Relaxed structures from a DFT study of the reaction SiH4(g) + Cl* → H* + SiH3Cl(g) (exchange with a surface group; the two bonds swap partners) at a surface Si atom on Cl-covered Si(001)-2×1

They can include metastable forms and reference structures, such as a clean host or a free molecule. Learned potentials proposed many of the starting structures, and made any amorphous part.

A slab (Cl16H36Si113), relaxed in r2SCAN+rVV10 with the first 64 atoms held:
165
Lattice="15.3748 0 0 0 15.3748 0 0 0 27.5" pbc="T T F"
H 1.922 0.789 6
H 5.766 0.789 6
H 9.609 0.789 6
H 13.453 0.789 6
H 1.922 3.055 6
H 5.766 3.055 6
H 9.609 3.055 6
H 13.453 3.055 6
H 1.922 4.633 6
H 5.766 4.633 6
H 9.609 4.633 6
H 13.453 4.633 6
H 1.922 6.899 6
H 5.766 6.899 6
H 9.609 6.899 6
H 13.453 6.899 6
H 1.922 8.476 6
H 5.766 8.476 6
H 9.609 8.476 6
H 13.453 8.476 6
H 1.922 10.742 6
H 5.766 10.742 6
H 9.609 10.742 6
H 13.453 10.742 6
H 1.922 12.32 6
H 5.766 12.32 6
H 9.609 12.32 6
H 13.453 12.32 6
H 1.922 14.586 6
H 5.766 14.586 6
H 9.609 14.586 6
H 13.453 14.586 6
Si 1.922 1.922 6.968
Si 5.766 1.922 6.968
Si 9.609 1.922 6.968
Si 13.453 1.922 6.968
Si 1.922 5.766 6.968
Si 5.766 5.766 6.968
Si 9.609 5.766 6.968
Si 13.453 5.766 6.968
Si 1.922 9.609 6.968
Si 5.766 9.609 6.968
Si 9.609 9.609 6.968
Si 13.453 9.609 6.968
Si 1.922 13.453 6.968
Si 5.766 13.453 6.968
Si 9.609 13.453 6.968
Si 13.453 13.453 6.968
Si 0 1.922 8.327
Si 3.844 1.922 8.327
Si 7.687 1.922 8.327
Si 11.531 1.922 8.327
Si 0 5.766 8.327
Si 3.844 5.766 8.327
Si 7.687 5.766 8.327
Si 11.531 5.766 8.327
Si 0 9.609 8.327
Si 3.844 9.609 8.327
Si 7.687 9.609 8.327
Si 11.531 9.609 8.327
Si 0 13.453 8.327
Si 3.844 13.453 8.327
Si 7.687 13.453 8.327
Si 11.531 13.453 8.327
Si 3.874 0 9.684
Si 7.656 0 9.684
Si 11.562 0 9.684
Si 15.344 0 9.684
Si 3.874 3.844 9.684
Si 7.656 3.844 9.684
Si 11.562 3.843 9.684
Si 15.344 3.844 9.684
Si 3.874 7.687 9.684
Si 7.657 7.688 9.684
Si 11.562 7.687 9.684
Si 15.344 7.687 9.684
Si 3.874 11.531 9.684
Si 7.657 11.531 9.684
Si 11.562 11.531 9.684
Si 15.344 11.531 9.684
Si 1.922 0 10.964
Si 9.609 0.001 10.963
Si 1.922 3.844 10.964
Si 9.609 3.843 10.963
Si 1.922 7.687 10.964
Si 9.609 7.688 10.964
Si 1.922 11.531 10.964
Si 9.609 11.531 10.964
Si 5.765 0 11.119
Si 13.453 0 11.119
Si 5.765 3.843 11.119
Si 13.453 3.844 11.119
Si 5.766 7.688 11.119
Si 13.453 7.687 11.119
Si 5.766 11.531 11.119
Si 13.453 11.531 11.119
Si 1.922 1.922 12.287
Si 9.609 1.922 12.286
Si 1.922 5.766 12.287
Si 9.609 5.764 12.284
Si 1.922 9.609 12.287
Si 9.61 9.609 12.288
Si 1.922 13.453 12.287
Si 9.61 13.454 12.284
Si 5.765 1.922 12.516
Si 13.453 1.922 12.516
Si 5.765 5.765 12.516
Si 13.453 5.765 12.516
Si 5.766 9.609 12.517
Si 13.453 9.609 12.517
Si 5.765 13.453 12.516
Si 13.453 13.453 12.516
Si 0.093 1.922 13.768
Si 3.751 1.922 13.768
Si 7.78 1.922 13.768
Si 11.438 1.922 13.767
Si 0.093 5.765 13.768
Si 3.751 5.765 13.768
Si 7.781 5.764 13.765
Si 11.437 5.765 13.766
Si 0.093 9.609 13.768
Si 3.751 9.609 13.768
Si 7.78 9.609 13.769
Si 11.438 9.609 13.77
Si 0.093 13.452 13.768
Si 3.751 13.453 13.768
Si 7.781 13.454 13.765
Si 11.438 13.453 13.766
Si 0.713 0 14.981
Si 3.131 0 14.981
Si 8.4 0 14.981
Si 10.819 0 14.98
Si 0.712 3.843 14.981
Si 3.131 3.843 14.981
Si 8.399 3.843 14.98
Si 10.818 3.844 14.98
Si 0.712 7.687 14.981
Si 3.131 7.687 14.981
Si 8.399 7.685 14.98
Si 10.819 7.685 14.981
Si 0.712 11.531 14.981
Si 3.132 11.531 14.982
Si 8.399 11.533 14.979
Si 10.819 11.533 14.981
Cl 0.007 -0.001 16.915
Cl 3.836 0 16.915
Cl 11.524 0 16.914
Cl 0.008 3.843 16.916
Cl 3.835 3.844 16.916
Cl 7.696 3.844 16.915
Cl 11.522 3.844 16.915
Cl 0.008 7.687 16.915
Cl 3.836 7.689 16.915
Cl 7.68 7.676 16.91
Cl 11.53 7.678 16.913
Cl 0.009 11.53 16.916
Cl 3.834 11.53 16.917
Cl 7.681 11.542 16.91
Cl 11.53 11.541 16.913
Cl 7.698 15.371 16.916
H 9.747 9.597 18.744
H 7.527 9.637 19.709
Si 8.979 9.675 20.005
H 9.304 10.94 20.706
H 9.333 8.525 20.872
